Relaxed structures from a DFT study of an O vacancy holding one H in amorphous In-Zn oxide (In:Zn = 1:5)

They can include metastable forms and reference structures, such as a clean host or a free molecule. Learned potentials proposed many of the starting structures, and made any amorphous part.

A periodic cell (HIn12O77Zn60, charge +1), relaxed in r2SCAN:
150
Lattice="12.2446 0 0 0 12.2446 0 0 0 12.2446" pbc="T T T"
Zn 3.783 6.002 0.002
O 9.189 11.197 0.054
Zn 7.394 10.344 0.419
O 5.8 11.241 0.382
Zn 7.744 3.231 0.563
In 9.806 5.908 0.632
O 3.977 7.902 0.754
In 5.904 1.044 0.898
Zn 11.882 1.617 0.851
O 5.728 3.195 0.924
O 10.178 7.936 0.871
O 0.733 6.914 1.102
O 0.81 0.083 1.208
O 0.975 3.05 1.269
Zn 3.986 11.114 1.284
Zn 11.863 8.578 1.549
In 5.82 6.82 1.558
O 1.323 9.659 1.556
O 3.92 0.877 1.699
Zn 2.304 7.959 1.689
O 7.892 6.26 1.787
Zn 2.132 1.537 1.865
Zn 0.4 5.033 1.906
O 10.441 1.184 2.044
O 4.159 5.41 1.965
Zn 8.57 8.168 2.053
In 9.681 11.393 2.111
O 8.013 10.025 2.272
O 8.314 3.109 2.439
O 10.675 5.098 2.356
Zn 10.262 3.169 2.549
Zn 4.979 3.747 2.643
O 11.144 10.003 2.788
O 6.343 0.577 3.008
O 4.54 10.618 3.072
In 0.835 11.099 3.09
Zn 7.988 4.897 3.204
Zn 6.545 10.833 3.23
O 5.824 7.722 3.429
Zn 2.921 5.733 3.508
Zn 7.896 1.556 3.617
O 1.271 4.862 3.594
O 2.675 7.68 3.558
O 2.235 0.463 3.655
Zn 4.218 8.859 3.793
In 4.325 0.483 3.888
O 9.109 7.763 3.905
O 6.242 4.65 4.013
Zn 10.405 6.191 4.047
O 9.05 12.242 3.977
Zn 10.721 1.024 4.078
O 4.382 2.654 4.269
O 11.06 2.885 4.31
Zn 10.533 9.01 4.387
O 12.001 12.087 4.647
Zn 5.441 6.267 4.746
Zn 7.421 8.282 4.663
O 11.689 7.424 4.816
Zn 1.265 8.114 4.784
O 9.13 4.964 4.892
Zn 0.344 3.97 4.961
O 1.348 10.063 4.986
O 7.094 10.156 4.98
Zn 6.131 3.146 5.237
Zn 1.358 0.82 5.282
O 7.864 2.319 5.445
O 3.743 5.541 5.39
Zn 8.712 11.144 5.539
Zn 9.675 3.216 5.658
O 4.162 8.849 5.759
O 4.411 11.77 5.949
O 1.518 2.648 5.975
In 3.395 3.526 6.024
O 6.73 7.051 6.026
O 10.212 9.974 6.03
Zn 7.832 5.509 6.088
Zn 2.912 10.371 6.077
Zn 5.639 10.106 6.21
Zn 12.057 10.78 6.226
O 11.814 4.859 6.51
Zn 3.441 7.158 6.526
O 1.539 7.654 6.702
O 5.29 2.351 6.939
Zn 7.151 1.386 7.042
In 11.789 6.84 6.971
O 0.831 0.042 7.081
O 10.515 2.329 7.185
O 8.231 12.005 7.186
Zn 0.164 1.827 7.299
O 6.927 4.692 7.518
Zn 4.696 0.477 7.697
Zn 10.1 8.909 7.676
O 6.303 9.286 7.848
Zn 6.322 7.234 7.933
Zn 9.51 0.942 8.117
Zn 11.377 4.004 8.136
O 3.384 4.203 8.103
O 11.984 9.732 8.116
O 2.861 10.137 8.116
Zn 5.34 3.854 8.317
O 4.188 7.137 8.36
Zn 7.532 10.68 8.534
Zn 8.247 3.861 8.602
Zn 4.501 9.161 8.614
Zn 1.92 11.819 8.595
In 1.455 8.643 8.651
O 3.219 1.015 8.779
O 7.937 2.024 8.757
O 0.459 2.814 9.016
O 0.877 6.595 9.04
Zn 9.406 6.662 8.981
O 6.062 11.986 9.043
Zn 2.444 2.791 9.084
O 9.873 4.707 9.141
Zn 2.779 5.848 9.078
O 9.195 9.783 9.228
O 7.489 6.756 9.482
Zn 11.113 10.804 9.472
O 10.415 0.303 9.653
H 11.156 7.993 9.751
Zn 6.635 1.54 10.115
O 5.955 3.679 10.137
Zn 12.022 1.357 10.154
O 1.158 0.016 10.372
O 10.68 7.437 10.386
O 5.124 9.305 10.442
Zn 6.987 5.22 10.736
Zn 5.255 11.299 10.711
Zn 6.453 7.938 10.771
O 1.735 8.65 10.782
Zn 3.046 0.733 10.869
Zn 10.392 3.889 10.881
O 2.753 2.734 11.063
O 2.391 5.511 11.085
O 4.982 1.135 11.163
In 0.593 6.776 11.181
O 11.55 10.016 11.212
In 9.65 9.202 11.344
Zn 9.404 0.692 11.391
O 10.839 2.133 11.525
Zn 4.619 3.127 11.479
Zn 3.527 8.997 11.462
O 8.653 4.59 11.719
Zn 1.398 3.888 11.807
O 11.709 5.028 11.81
O 5.715 6.287 11.758
O 3.199 11.012 11.771
O 7.69 1.496 11.877
In 1.074 10.774 11.938
O 7.762 8.579 12.009

A periodic cell (HIn12O77Zn60, charge +1), relaxed in HSE06:
150
Lattice="12.2446 0 0 0 12.2446 0 0 0 12.2446" pbc="T T T"
Zn 3.773 6.041 0.018
O 9.206 11.204 0.061
Zn 7.415 10.355 0.421
O 5.809 11.234 0.383
Zn 7.74 3.22 0.566
In 9.774 5.929 0.645
Zn 11.886 1.627 0.846
O 3.966 7.916 0.767
In 5.905 1.03 0.896
O 5.727 3.172 0.927
O 10.154 7.948 0.863
O 0.729 6.951 1.085
O 0.807 0.089 1.217
O 0.994 3.045 1.256
Zn 4 11.12 1.285
Zn 11.851 8.615 1.499
In 5.802 6.808 1.578
O 1.327 9.686 1.56
O 3.931 0.875 1.7
Zn 2.288 7.982 1.702
O 7.868 6.279 1.799
Zn 2.134 1.51 1.876
Zn 0.345 5.083 1.877
O 10.437 1.194 2.028
O 4.156 5.407 1.975
Zn 8.571 8.182 2.063
In 9.69 11.396 2.104
O 8.019 10.037 2.269
O 8.306 3.112 2.442
O 10.632 5.114 2.366
Zn 10.246 3.182 2.564
Zn 4.984 3.741 2.646
O 11.144 10.017 2.776
O 6.338 0.574 3.002
O 4.546 10.614 3.077
In 0.838 11.097 3.093
Zn 7.982 4.897 3.21
Zn 6.548 10.831 3.231
O 5.813 7.712 3.432
Zn 2.891 5.732 3.508
Zn 7.897 1.546 3.606
O 1.235 4.874 3.552
O 2.662 7.681 3.563
O 2.257 0.439 3.652
Zn 4.212 8.853 3.796
In 4.335 0.473 3.883
O 9.1 7.78 3.913
Zn 10.734 1.02 4.047
O 6.237 4.641 4.019
Zn 10.384 6.207 4.049
O 9.06 12.241 3.958
O 4.383 2.64 4.28
O 11.055 2.881 4.31
Zn 10.538 9.015 4.378
O 12.024 12.104 4.623
Zn 5.436 6.255 4.75
Zn 7.406 8.278 4.668
O 11.68 7.428 4.813
Zn 1.257 8.119 4.797
Zn 0.341 3.981 4.943
O 9.124 4.969 4.899
O 1.345 10.066 4.985
O 7.095 10.154 4.981
Zn 6.136 3.137 5.245
Zn 1.378 0.826 5.268
O 7.864 2.305 5.433
O 3.731 5.529 5.385
Zn 8.715 11.149 5.526
Zn 9.669 3.211 5.649
O 4.156 8.838 5.762
O 1.534 2.659 5.947
O 4.406 11.765 5.943
In 3.405 3.521 6.021
O 6.721 7.045 6.032
O 10.237 10 6.013
Zn 7.84 5.524 6.101
Zn 2.91 10.357 6.086
Zn 5.631 10.106 6.199
Zn 12.07 10.802 6.215
O 11.825 4.867 6.509
Zn 3.419 7.151 6.527
O 1.514 7.64 6.716
O 5.29 2.334 6.94
In 11.758 6.841 6.948
Zn 7.173 1.39 7.042
O 0.837 0.06 7.064
O 10.514 2.335 7.184
O 8.245 12.001 7.178
Zn 0.168 1.846 7.268
O 6.958 4.639 7.495
Zn 4.692 0.467 7.696
Zn 10.135 8.965 7.675
O 6.284 9.295 7.846
Zn 6.309 7.257 7.93
Zn 9.525 0.933 8.116
Zn 11.378 4.009 8.132
O 3.396 4.187 8.095
O 12.003 9.761 8.146
O 2.835 10.111 8.118
Zn 5.358 3.844 8.308
O 4.178 7.124 8.356
Zn 7.538 10.677 8.518
Zn 8.259 3.834 8.614
Zn 4.481 9.148 8.611
Zn 1.896 11.799 8.588
In 1.432 8.621 8.657
O 3.211 0.979 8.778
O 7.951 2.001 8.76
O 0.471 2.809 8.99
Zn 9.399 6.633 9.034
O 6.071 11.979 9.039
Zn 2.452 2.765 9.063
Zn 2.769 5.83 9.075
O 0.889 6.576 9.065
O 9.879 4.689 9.159
O 9.207 9.786 9.234
O 7.471 6.751 9.473
Zn 11.139 10.806 9.528
O 10.423 0.302 9.657
H 11.147 7.995 9.714
Zn 12.024 1.371 10.134
Zn 6.66 1.504 10.118
O 5.984 3.679 10.123
O 1.141 0.005 10.37
O 10.682 7.462 10.37
O 5.101 9.297 10.437
Zn 5.272 11.28 10.71
Zn 3.061 0.71 10.849
Zn 6.971 5.234 10.756
Zn 6.442 7.943 10.78
O 1.726 8.627 10.773
Zn 10.391 3.913 10.924
O 2.809 2.709 11.03
O 2.383 5.492 11.119
O 5.004 1.104 11.161
In 0.582 6.761 11.183
In 9.651 9.207 11.337
O 11.554 10.014 11.276
Zn 9.422 0.702 11.399
O 10.857 2.145 11.517
Zn 4.671 3.09 11.456
Zn 3.505 9.004 11.464
O 8.629 4.603 11.739
O 5.705 6.303 11.78
O 3.188 11.014 11.776
O 7.694 1.483 11.888
Zn 1.552 3.861 11.874
O 11.613 5.116 11.877
O 7.768 8.606 11.974
In 1.076 10.799 11.954
